Relaxed structures from a DFT study of an O vacancy near the interface of amorphous HfO2 on amorphous InGa3Zn2O8

They can include metastable forms and reference structures, such as a clean host or a free molecule. Learned potentials proposed many of the starting structures, and made any amorphous part.

A periodic cell (Ga30Hf40In10O159Zn20, charge +2), relaxed in HSE06:
259
Lattice="11 0 0 0 11 0 0 0 25.96" pbc="T T T"
O 6.31 8.386 0.011
O 0.771 1.417 0.403
O 0.856 7.582 0.439
Ga 1.765 9.197 0.494
O 4.17 10.98 0.622
O 4.546 5.743 0.704
O 3.464 8.444 0.9
Zn 4.743 1.846 1.006
In 9.924 2.641 1.194
O 10.134 5.71 1.163
O 7.661 10.036 1.301
Zn 7.333 0.973 1.617
O 1.918 5.505 1.674
O 7.183 5.883 1.745
Zn 7.077 8.007 1.791
In 9.735 9.988 1.793
O 0.937 10.23 1.819
O 9.182 7.907 1.907
Ga 1.441 1.258 2.144
O 6.225 2.603 2.116
Zn 5.72 4.568 2.15
Ga 4.456 9.791 2.06
O 3.169 2.018 2.221
Ga 0.496 6.57 2.32
O 9.365 0.976 2.417
O 0.612 2.996 2.519
In 3.475 6.8 2.504
Ga 8.851 5.48 2.612
O 8.828 3.652 2.655
Zn 2.623 3.839 2.687
O 5.213 8.105 2.85
O 5.698 0.06 2.956
O 1.596 7.845 3.023
O 4.238 4.931 3.368
O 3.255 10.145 3.404
Zn 4.013 0.967 3.744
Zn 7.484 2.754 3.696
O 10.574 5.748 3.687
Ga 1.438 9.624 3.673
O 10.184 9.659 3.922
O 1.133 0.664 4.006
Ga 0.221 4.046 4.017
O 8.136 6.177 4.237
Ga 6.731 10.671 4.398
In 10.066 0.826 4.5
In 9.088 7.991 4.498
O 1.956 4.29 4.576
O 7.135 8.908 4.556
Ga 5.469 7.929 4.693
O 3.426 6.932 4.825
O 7.992 1.008 4.889
O 6.517 3.653 5.041
O 10.273 2.931 5.102
Ga 3.503 5.097 5.163
O 3.653 1.884 5.331
Ga 7.202 5.241 5.525
O 1.553 9.267 5.522
O 5.88 6.48 5.692
O 5.886 0.206 5.936
In 1.86 1.173 6.034
Ga 2.751 8.053 6.106
Zn 5.027 2.909 6.18
O 4.57 8.71 6.283
O 9.741 7.894 6.446
O 10.797 0.308 6.519
Zn 0.029 9.302 6.726
Ga 7.436 1.066 6.764
O 4.09 4.561 6.831
Ga 10.45 3.381 6.875
Ga 4.737 10.384 7.089
O 7.959 5.19 7.218
O 1.04 2.577 7.347
O 10.549 5.135 7.314
Zn 5.65 7.242 7.412
O 3.001 10.935 7.374
O 6.323 2.317 7.534
O 9.079 2.305 7.587
Ga 9.118 6.618 7.621
O 2.05 7.47 7.696
O 8.333 10.738 7.747
Ga 9.928 0.63 8.203
O 7.404 7.654 8.207
Zn 0.924 5.93 8.284
O 5.804 10.423 8.555
In 7.679 3.616 8.661
O 0.399 9.855 8.666
Ga 4.213 4.687 8.775
Ga 7.445 9.421 8.84
O 4.547 6.679 8.884
Ga 2.213 10.345 8.937
Zn 1.8 2.663 9.036
O 3.791 2.885 9.139
Zn 5.492 1.525 9.165
O 10.196 6.924 9.197
Ga 2.854 7.41 9.444
O 6.021 4.663 9.533
O 2.377 5.488 9.586
O 3.476 9.188 9.604
O 1.982 0.792 9.997
O 9.913 1.005 10.033
Ga 10.716 8.726 10.021
O 7.18 2.072 10.08
O 8.939 9.349 10.117
In 6.322 6.66 10.193
O 8.856 4.186 10.422
O 6.421 8.856 10.465
O 1.336 7.871 10.581
Ga 9.55 5.89 10.663
Ga 4.864 9.886 10.721
O 4.85 0.702 10.76
O 1.117 3.173 10.756
Ga 8.31 0.953 11.004
Zn 0.495 0.49 11.149
In 3.365 2.016 11.201
O 8.147 6.887 11.158
Ga 1.847 4.831 11.398
Zn 7.259 3.493 11.566
O 3.547 4.048 11.66
O 10.974 5.359 11.67
Ga 7.946 8.832 11.672
O 0.102 9.64 11.843
O 5.111 6.698 11.88
In 10.294 3.16 12.012
O 7.687 10.712 12.203
O 4.535 9.394 12.432
O 8.397 2.118 12.487
Ga 4.733 5.08 12.517
Ga 1.154 8.079 12.483
O 2.115 6.372 12.792
O 0.048 1.325 12.856
O 2.884 1.014 12.952
O 6.209 4.104 12.974
Zn 5.712 8.072 13.223
O 1.319 3.798 13.315
O 10.603 7.465 13.4
O 7.612 8.275 13.364
Zn 10.413 10.429 13.479
Zn 3.458 10.258 13.658
O 9.731 4.215 13.785
Hf 0.246 5.575 13.83
Hf 7.434 0.809 14.087
Hf 1.628 2.041 14.078
O 2.125 8.652 14.066
O 4.286 5.267 14.354
Zn 8.939 7.544 14.539
O 5.76 2.027 14.718
Hf 3.192 6.96 14.701
O 8.927 10.69 14.734
Hf 5.694 4.018 15.037
O 4.936 7.965 15.001
O 0.477 10.691 15.114
O 8.521 2.142 15.326
O 1.65 5.733 15.32
O 6.136 10.629 15.31
O 3.093 2.514 15.513
O 7.286 5.069 15.578
O 10.059 5.974 15.584
O 3.293 10.624 15.563
O 0.508 2.1 15.769
Hf 9.1 4.115 15.753
Hf 9.965 0.832 16.115
Hf 4.629 1.001 16.119
O 7.985 7.946 16.186
Hf 1.596 9.451 16.186
Hf 6.184 8.871 16.47
O 2.719 7.678 16.611
O 10.997 8.11 16.762
O 5.424 3.919 17.038
O 10.945 4.084 16.994
Hf 0.636 6.184 17.014
Hf 1.846 2.945 17.154
O 5.489 7.178 17.55
O 10.108 10.392 17.554
O 5.945 1.168 17.651
O 8.441 4.289 17.681
Hf 6.841 5.619 17.782
Hf 9.153 8.508 17.796
O 9.538 1.839 17.895
O 3.498 1.857 17.914
O 2.171 4.825 17.941
O 4.975 9.677 18.026
O 7.502 9.699 17.973
O 2.222 10.041 17.951
Hf 3.68 8.09 18.444
O 1.052 1.696 18.566
O 8.237 6.843 18.683
Hf 5.293 2.813 18.796
Hf 10.037 3.659 18.85
O 10.751 5.775 18.862
O 1.668 7.526 19.039
Hf 10.118 0.456 19.278
Hf 6.426 10.929 19.264
Hf 2.647 0.484 19.355
O 6.079 4.75 19.41
O 3.844 6.422 19.647
O 10.126 8.445 19.66
O 6.928 2.062 19.806
Hf 1.815 5.61 19.807
O 4.608 0.905 20.031
O 0.745 3.91 20.218
O 8.848 4.516 20.233
O 3.229 9.356 20.205
O 0.768 10.724 20.235
O 8.428 10.793 20.198
O 4.204 3.412 20.42
Hf 9.443 6.485 20.419
O 9.879 2.122 20.493
Hf 0.98 8.735 20.592
Hf 4.8 5.284 21.109
O 6.175 9.772 21.051
O 2.314 1.651 21.167
O 0.405 6.693 21.243
Hf 7.654 3.232 21.282
O 8.041 7.694 21.304
Hf 0.553 2.458 21.57
O 2.694 5.466 21.68
Hf 8.113 9.605 21.841
Hf 4.383 9.018 21.896
Hf 4.206 1.982 21.976
O 6.661 4.885 21.962
O 5.3 7.154 22.001
O 2.23 8.261 22.27
O 10.509 9.268 22.288
O 9.11 5.75 22.435
O 6.243 2.112 22.483
O 4.13 10.942 22.523
O 4.285 3.95 22.882
Hf 1.609 6.511 22.893
Hf 7.252 6.663 22.91
O 8.713 2.88 22.968
O 0.526 3.761 23.095
O 0.347 1.154 23.311
O 7.274 8.68 23.534
O 8.687 10.797 23.489
Hf 10.694 10.367 23.856
Hf 9.595 4.488 23.961
O 4.251 8.901 24.025
O 3.106 1.72 24.067
Hf 7.142 2.168 24.36
O 5.761 5.963 24.43
O 0.185 6.085 24.498
O 2.937 6.367 24.548
Hf 3.828 10.864 24.535
O 5.975 0.25 24.634
Hf 1.233 2.44 24.718
Hf 4.289 4.415 24.759
O 8.486 6.427 24.753
O 1.715 10.078 24.837
O 7.93 3.903 25.082
Hf 7.466 10.036 25.137
O 5.425 2.925 25.403
O 10.582 3.486 25.441
O 2.39 3.997 25.41
Hf 4.67 7.471 25.372
O 9.765 9.339 25.494
O 8.182 1.135 25.758
Ga 1.614 5.689 25.787
Zn 7.113 5.436 25.852
Hf 9.879 7.275 25.887

A periodic cell (Ga30Hf40In10O159Zn20), relaxed in HSE06:
259
Lattice="11 0 0 0 11 0 0 0 25.96" pbc="T T T"
O 6.271 8.414 0.008
Ga 0.861 4.873 0.171
O 0.641 1.357 0.377
Ga 1.766 9.347 0.518
O 4.511 5.753 0.717
O 4.273 10.989 0.652
O 10.312 5.854 0.928
O 0.368 8.175 0.912
O 3.411 8.461 0.884
Zn 4.781 1.884 0.992
In 9.758 2.44 1.093
O 7.776 9.942 1.268
Zn 7.329 0.827 1.698
O 1.836 5.529 1.658
O 7.177 5.842 1.707
Zn 7.071 7.963 1.774
In 9.817 9.763 1.849
O 1.097 10.391 1.941
Ga 1.42 1.294 2.128
O 6.234 2.614 2.134
Zn 5.706 4.568 2.082
Ga 4.485 9.771 2.078
O 3.167 2.032 2.185
Ga 0.507 6.773 2.27
O 0.604 3.023 2.394
In 3.469 6.763 2.438
O 8.977 7.745 2.389
O 9.363 0.848 2.458
O 8.919 3.732 2.545
Ga 8.888 5.626 2.55
Zn 2.619 3.847 2.698
O 5.209 8.073 2.846
O 5.796 0.037 2.948
O 1.732 7.856 3.123
O 4.229 4.912 3.365
O 10.599 5.787 3.547
O 3.374 10.161 3.495
Zn 7.56 2.881 3.609
Zn 4.059 1.011 3.704
Ga 1.538 9.661 3.722
Ga 0.158 4.061 3.884
O 10.288 9.628 3.976
O 1.178 0.743 4.083
O 8.2 6.023 4.326
In 10.09 0.779 4.495
In 9.022 7.952 4.515
Ga 6.74 10.641 4.455
O 1.895 4.276 4.562
Ga 5.419 7.868 4.705
O 7.069 8.875 4.686
O 8.027 0.942 4.937
O 3.469 6.898 4.881
O 10.253 2.95 5.034
O 6.608 3.553 5.093
Ga 3.459 5.053 5.156
O 3.684 1.954 5.279
Ga 7.207 5.18 5.567
O 1.606 9.29 5.577
O 5.892 6.433 5.713
O 5.859 0.235 5.957
In 1.902 1.248 6.019
Ga 2.753 8.02 6.127
Zn 5.066 2.899 6.169
O 4.563 8.687 6.337
O 9.72 7.901 6.462
O 10.8 0.321 6.559
Zn 0.012 9.318 6.683
Ga 7.44 1.092 6.752
Ga 10.445 3.393 6.801
O 4.074 4.527 6.832
Ga 4.733 10.375 7.097
O 1.048 2.634 7.32
O 10.533 5.139 7.291
O 7.934 5.184 7.287
O 3.022 0.001 7.386
Zn 5.653 7.232 7.41
O 6.32 2.312 7.57
O 9.087 2.325 7.574
Ga 9.117 6.606 7.621
O 2.042 7.422 7.709
O 8.299 10.76 7.784
Ga 9.905 0.646 8.194
O 7.395 7.646 8.23
Zn 0.921 5.891 8.274
O 5.774 10.395 8.592
In 7.685 3.599 8.681
O 0.41 9.805 8.663
Ga 4.212 4.666 8.767
Ga 7.439 9.414 8.847
O 4.542 6.654 8.888
Ga 2.201 10.34 8.903
Zn 1.778 2.656 9.026
Zn 5.476 1.52 9.177
O 3.771 2.875 9.156
O 10.195 6.893 9.211
Ga 2.846 7.388 9.445
O 6.011 4.634 9.565
O 2.366 5.463 9.596
O 3.453 9.175 9.587
O 1.957 0.779 9.977
O 9.901 0.991 10.028
Ga 10.722 8.69 10.009
O 7.174 2.055 10.096
O 8.944 9.32 10.121
In 6.32 6.642 10.186
O 8.864 4.159 10.448
O 6.42 8.836 10.476
O 1.335 7.831 10.6
Ga 9.551 5.867 10.677
Ga 4.858 9.88 10.683
O 4.829 0.698 10.771
O 1.115 3.152 10.761
Ga 8.309 0.938 11.012
Zn 0.481 0.453 11.132
In 3.325 1.999 11.203
O 8.142 6.858 11.165
Ga 1.839 4.811 11.4
Zn 7.246 3.477 11.569
O 3.528 4.021 11.696
O 10.974 5.334 11.691
Ga 7.949 8.81 11.67
O 0.094 9.608 11.848
O 5.097 6.673 11.871
In 10.286 3.148 12.033
O 7.691 10.69 12.204
O 4.521 9.374 12.398
O 8.376 2.101 12.499
Ga 4.726 5.059 12.526
Ga 1.14 8.044 12.491
O 0.011 1.298 12.826
O 2.108 6.332 12.819
O 2.842 0.968 12.937
O 6.214 4.104 12.98
Zn 5.698 8.059 13.195
O 1.284 3.738 13.34
O 10.597 7.422 13.409
O 7.602 8.249 13.358
Zn 10.402 10.416 13.469
Zn 3.455 10.229 13.639
O 9.712 4.205 13.805
Hf 0.251 5.535 13.866
Hf 7.423 0.797 14.088
Hf 1.584 1.965 14.098
O 2.112 8.625 14.059
O 4.295 5.249 14.37
Zn 8.925 7.486 14.529
O 5.742 2.02 14.716
Hf 3.181 6.934 14.708
O 8.932 10.681 14.724
Hf 5.72 4.011 15.047
O 4.923 7.945 14.975
O 0.526 10.766 15.072
O 8.49 2.131 15.329
O 6.13 10.615 15.286
O 1.657 5.694 15.36
O 3.051 2.462 15.505
O 3.301 10.588 15.542
O 7.31 5.052 15.593
O 10.071 5.952 15.61
O 0.437 2.165 15.765
Hf 9.123 4.094 15.795
Hf 9.952 0.842 16.103
Hf 4.609 0.99 16.116
O 7.959 7.913 16.154
Hf 1.578 9.452 16.169
Hf 6.163 8.854 16.445
O 2.712 7.678 16.603
O 10.998 8.104 16.723
O 5.408 3.922 17.037
O 10.95 4.104 17.041
Hf 0.672 6.192 17.075
Hf 1.83 2.976 17.156
O 5.482 7.162 17.549
O 10.1 10.38 17.504
O 5.935 1.181 17.63
O 8.437 4.264 17.706
Hf 6.84 5.599 17.811
Hf 9.132 8.489 17.752
O 9.526 1.831 17.876
O 3.487 1.864 17.896
O 7.483 9.683 17.924
O 2.16 10.076 17.916
O 2.164 4.82 18.003
O 4.945 9.675 17.964
Hf 3.679 8.057 18.445
O 1.043 1.754 18.563
O 8.235 6.832 18.672
Hf 5.268 2.818 18.811
Hf 10.048 3.643 18.891
O 10.747 5.752 18.904
O 1.654 7.497 18.994
Hf 10.074 0.423 19.247
Hf 6.401 10.92 19.233
Hf 2.654 0.494 19.329
O 6.078 4.733 19.429
O 10.127 8.424 19.56
O 3.828 6.418 19.662
O 6.903 2.069 19.809
Hf 1.772 5.611 19.917
O 4.608 0.916 19.995
O 3.238 9.371 20.13
O 8.377 10.786 20.132
O 8.842 4.513 20.248
O 0.756 10.767 20.193
O 0.723 3.891 20.309
O 4.179 3.433 20.436
Hf 9.455 6.491 20.436
O 9.86 2.08 20.454
Hf 0.958 8.752 20.529
O 6.141 9.754 20.966
O 2.345 1.608 21.137
Hf 4.729 5.314 21.181
Hf 7.591 3.264 21.278
O 0.412 6.769 21.267
O 8.041 7.677 21.306
Hf 0.542 2.301 21.538
O 2.652 5.606 21.748
Hf 8.11 9.612 21.811
Hf 4.367 9.055 21.877
Hf 4.195 2.01 22.003
O 6.62 4.908 21.978
O 5.274 7.184 22.004
O 10.314 9.351 21.997
O 2.2 8.482 22.231
O 9.114 5.705 22.44
O 6.211 2.156 22.507
O 4.215 10.971 22.527
O 8.681 2.834 22.93
O 4.226 3.976 22.898
Hf 7.227 6.675 22.929
O 0.454 3.497 23.123
Hf 1.631 6.755 23.077
O 0.426 0.947 23.232
O 7.19 8.707 23.48
O 8.696 10.753 23.458
Hf 10.704 10.131 23.734
Hf 9.633 4.401 23.864
O 3.158 1.721 24.025
O 4.27 8.934 24.012
Hf 7.094 2.216 24.404
O 3.108 6.366 24.39
O 0.305 5.866 24.482
O 5.792 5.979 24.461
Hf 3.913 10.868 24.558
O 6.077 0.314 24.684
Hf 1.256 2.202 24.659
O 8.491 6.57 24.696
Hf 4.14 4.492 24.781
O 1.891 10.291 24.92
O 8.013 3.946 25.04
Hf 7.512 9.961 25.117
O 5.412 3.012 25.401
O 2.317 3.851 25.449
Hf 10.174 7.388 25.384
Hf 4.628 7.466 25.353
O 9.62 9.382 25.396
O 10.665 3.52 25.517
Zn 7.213 5.508 25.802
O 8.217 1.306 25.873

A periodic cell (Ga30Hf40In10O159Zn20, charge +1, net moment 1 μB), relaxed in HSE06:
259
Lattice="11 0 0 0 11 0 0 0 25.96" pbc="T T T"
O 6.318 8.369 -0.001
Ga 0.887 4.927 0.155
O 0.636 1.355 0.347
Ga 1.803 9.316 0.542
O 4.222 10.989 0.643
O 4.518 5.75 0.73
O 0.657 7.91 0.673
O 3.465 8.465 0.897
Zn 4.737 1.888 0.984
O 10.248 5.82 0.954
In 9.736 2.474 1.078
O 7.69 9.976 1.305
Zn 7.271 0.879 1.69
O 1.822 5.496 1.684
O 7.186 5.872 1.715
Zn 7.082 7.969 1.794
In 9.747 9.879 1.862
O 0.975 10.334 1.891
Ga 1.376 1.286 2.116
O 6.202 2.614 2.131
Zn 5.707 4.582 2.117
Ga 4.476 9.778 2.083
O 3.125 2.027 2.169
Ga 0.49 6.766 2.255
O 9.093 7.819 2.279
O 0.556 3.007 2.391
O 9.323 0.902 2.467
O 8.862 3.711 2.542
Ga 8.885 5.579 2.547
In 3.449 6.774 2.457
Zn 2.617 3.84 2.696
O 5.204 8.085 2.855
O 5.741 0.054 2.962
O 1.675 7.877 3.105
O 4.216 4.92 3.367
O 3.297 10.177 3.435
O 10.58 5.776 3.541
Zn 7.538 2.84 3.637
Zn 4.014 1.009 3.699
Ga 1.472 9.672 3.719
Ga 0.168 4.06 3.89
O 1.151 0.74 4.047
O 10.263 9.675 3.984
O 8.169 6.087 4.274
Ga 6.729 10.664 4.443
In 10.071 0.824 4.512
In 9.056 7.973 4.475
O 1.895 4.265 4.556
O 7.099 8.899 4.628
Ga 5.444 7.898 4.701
O 7.999 0.991 4.92
O 3.435 6.907 4.858
O 10.239 2.971 5.04
O 6.57 3.604 5.063
Ga 3.448 5.068 5.157
O 3.67 1.945 5.282
Ga 7.208 5.216 5.54
O 1.591 9.309 5.568
O 5.885 6.458 5.704
O 5.863 0.233 5.956
In 1.887 1.236 6.019
Ga 2.746 8.039 6.112
Zn 5.053 2.915 6.16
O 4.561 8.703 6.307
O 9.725 7.907 6.433
O 10.8 0.339 6.547
Zn 0.005 9.329 6.69
Ga 7.432 1.095 6.759
Ga 10.444 3.41 6.811
O 4.065 4.543 6.825
Ga 4.729 10.383 7.096
O 1.044 2.637 7.317
O 7.943 5.198 7.252
O 10.538 5.157 7.285
O 3.015 -0.001 7.382
Zn 5.65 7.242 7.409
O 6.316 2.329 7.554
O 9.086 2.336 7.574
Ga 9.116 6.626 7.606
O 2.041 7.45 7.699
O 8.311 10.769 7.771
Ga 9.912 0.66 8.198
O 7.398 7.661 8.214
Zn 0.917 5.918 8.272
O 5.783 10.412 8.577
In 7.68 3.62 8.669
O 0.4 9.835 8.659
Ga 4.206 4.683 8.763
Ga 7.439 9.427 8.841
O 4.539 6.673 8.883
Ga 2.199 10.354 8.91
Zn 1.776 2.671 9.023
O 3.771 2.888 9.144
Zn 5.481 1.532 9.167
O 10.19 6.917 9.198
Ga 2.845 7.408 9.438
O 6.01 4.656 9.544
O 2.365 5.482 9.586
O 3.457 9.192 9.586
O 1.959 0.795 9.982
O 9.906 1.01 10.033
Ga 10.716 8.713 10.007
O 7.175 2.072 10.087
O 8.939 9.344 10.118
In 6.317 6.657 10.185
O 8.856 4.178 10.436
O 6.415 8.849 10.469
O 1.331 7.856 10.588
Ga 9.548 5.885 10.664
Ga 4.856 9.89 10.693
O 4.835 0.708 10.76
O 1.113 3.17 10.758
Ga 8.304 0.949 11.003
Zn 0.485 0.476 11.144
In 3.339 2.015 11.19
O 8.142 6.878 11.158
Ga 1.841 4.832 11.393
Zn 7.254 3.487 11.571
O 3.533 4.041 11.677
O 10.97 5.354 11.679
Ga 7.942 8.825 11.666
O 0.096 9.628 11.843
O 5.107 6.686 11.877
In 10.291 3.153 12.018
O 7.679 10.706 12.2
O 4.519 9.388 12.407
O 8.392 2.108 12.492
Ga 4.732 5.069 12.518
Ga 1.146 8.067 12.484
O 2.107 6.358 12.802
O 2.873 1.004 12.944
O 0.043 1.316 12.853
O 6.206 4.094 12.982
Zn 5.699 8.074 13.204
O 1.305 3.781 13.328
O 10.598 7.451 13.409
O 7.601 8.27 13.357
Zn 10.409 10.422 13.473
Zn 3.451 10.248 13.645
O 9.721 4.209 13.79
Hf 0.243 5.56 13.845
Hf 7.431 0.801 14.083
Hf 1.626 2.024 14.085
O 2.121 8.638 14.063
O 4.284 5.257 14.358
Zn 8.932 7.534 14.527
O 5.758 2.015 14.721
Hf 3.186 6.946 14.7
O 8.924 10.678 14.726
Hf 5.687 4.005 15.046
O 4.93 7.953 14.987
O 0.479 10.684 15.104
O 8.521 2.13 15.324
O 1.651 5.714 15.335
O 6.133 10.614 15.303
O 3.094 2.505 15.512
O 7.281 5.05 15.588
O 10.062 5.956 15.598
O 3.288 10.613 15.551
O 0.508 2.089 15.777
Hf 9.098 4.105 15.764
Hf 9.963 0.82 16.108
Hf 4.627 0.985 16.12
O 7.976 7.925 16.167
Hf 1.589 9.437 16.181
Hf 6.175 8.852 16.459
O 2.723 7.666 16.609
O 0.001 8.091 16.754
O 5.414 3.903 17.046
O 10.945 4.072 17.005
Hf 0.651 6.169 17.039
Hf 1.845 2.943 17.162
O 10.095 10.37 17.533
O 5.943 1.156 17.648
O 5.488 7.155 17.551
O 8.436 4.259 17.689
Hf 6.837 5.593 17.803
Hf 9.144 8.48 17.778
O 3.493 1.839 17.908
O 9.537 1.816 17.887
O 2.193 10.044 17.939
O 2.16 4.807 17.976
O 4.959 9.66 18
O 7.491 9.671 17.959
Hf 3.681 8.059 18.449
O 1.05 1.716 18.584
O 8.239 6.819 18.678
Hf 5.283 2.795 18.807
Hf 10.039 3.633 18.862
O 10.751 5.745 18.882
O 1.664 7.501 19.025
Hf 10.097 0.419 19.264
Hf 2.653 0.469 19.348
Hf 6.417 10.903 19.259
O 6.075 4.724 19.427
O 10.13 8.416 19.614
O 3.836 6.403 19.661
O 6.916 2.045 19.815
Hf 1.788 5.599 19.867
O 4.611 0.892 20.019
O 8.84 4.496 20.231
O 3.237 9.346 20.179
O 0.762 10.728 20.221
O 8.407 10.771 20.174
O 0.726 3.889 20.273
O 4.191 3.403 20.43
Hf 9.461 6.468 20.427
O 9.857 2.084 20.475
Hf 0.971 8.722 20.571
O 6.168 9.742 21.018
Hf 4.766 5.276 21.146
O 2.335 1.608 21.161
Hf 7.629 3.226 21.28
O 0.421 6.719 21.269
O 8.055 7.666 21.311
Hf 0.546 2.352 21.537
O 2.672 5.505 21.714
Hf 8.142 9.588 21.838
Hf 4.39 9.026 21.893
Hf 4.207 1.98 21.992
O 6.643 4.872 21.974
O 5.295 7.15 22.007
O 10.37 9.313 22.131
O 2.213 8.373 22.276
O 9.121 5.689 22.421
O 6.231 2.118 22.505
O 4.189 10.945 22.536
O 4.251 3.938 22.894
Hf 7.235 6.646 22.917
O 8.689 2.84 22.964
Hf 1.689 6.61 23.013
O 0.466 3.57 23.12
O 0.382 1.005 23.256
O 7.264 8.672 23.52
O 8.7 10.762 23.509
Hf 10.685 10.225 23.815
Hf 9.605 4.427 23.894
O 4.295 8.914 24.024
O 3.131 1.694 24.052
Hf 7.096 2.186 24.403
O 3.147 6.342 24.37
O 5.809 5.943 24.466
O 0.293 5.954 24.495
Hf 3.879 10.84 24.557
O 6.048 0.287 24.689
Hf 1.257 2.262 24.66
O 8.505 6.434 24.685
Hf 4.176 4.476 24.766
O 1.825 10.174 24.883
O 8.027 3.879 25.113
Hf 7.489 9.97 25.151
O 5.417 2.985 25.397
O 2.328 3.89 25.43
Hf 4.652 7.442 25.369
O 10.687 3.566 25.526
Hf 10.087 7.358 25.492
O 9.652 9.39 25.517
Zn 7.186 5.442 25.825
O 8.216 1.252 25.866
